Relaxed structures from a DFT study of the gas-phase reaction HN(CH3)2 + Si(O)(OSiH3)2 → Si(OH)(OSiH3)2(N(CH3)2); second reactant: a molecular model of a silanone, surface modeled: silica

They can include metastable forms and fragments. Learned potentials proposed many of the starting structures.

A free molecule (2 C, 13 H, 1 N, 3 O and 3 Si atoms, singlet), relaxed in ωB97X-D3(BJ):
22
pbc="F F F"
C -2.497 -0.189 -0.551
H -3.202 0.031 -1.372
H -2.783 -1.164 -0.112
H -2.63 0.582 0.222
N -1.126 -0.194 -1.035
C -0.872 -1.192 -2.059
H 0.172 -1.137 -2.393
H -1.521 -1.019 -2.936
H -1.068 -2.219 -1.694
Si 0.09 0.494 -0.077
O -0.316 2.02 0.377
H -0.569 2.63 -0.321
O 0.346 -0.258 1.352
Si 0.263 0.209 2.926
H -1.116 0.643 3.266
H 1.212 1.318 3.198
H 0.626 -0.965 3.758
O 1.48 0.439 -0.925
Si 3.025 0.074 -0.494
H 3.188 -1.397 -0.37
H 3.924 0.581 -1.56
H 3.375 0.716 0.799

The reactants' complex (2 C, 13 H, 1 N, 3 O and 3 Si atoms, singlet), relaxed in ωB97X-D3(BJ):
22
pbc="F F F"
C -1.817 0.529 1.09
H -2.495 0.272 1.918
H -1.497 1.574 1.167
H -2.33 0.386 0.13
N -0.621 -0.344 1.109
H -0.11 -0.183 1.976
C -0.961 -1.787 1.047
H -1.487 -1.976 0.102
H -1.606 -2.066 1.893
H -0.024 -2.359 1.053
O 1.829 -0.929 -0.055
Si 0.675 0.059 -0.234
O -0.309 -0.021 -1.545
Si -0.139 -1.029 -2.84
H 1.185 -0.869 -3.485
H -1.21 -0.67 -3.806
H -0.332 -2.442 -2.421
O 0.877 1.65 0.118
Si 2.288 2.37 0.583
H 3.356 2.173 -0.425
H 2 3.821 0.724
H 2.727 1.841 1.9
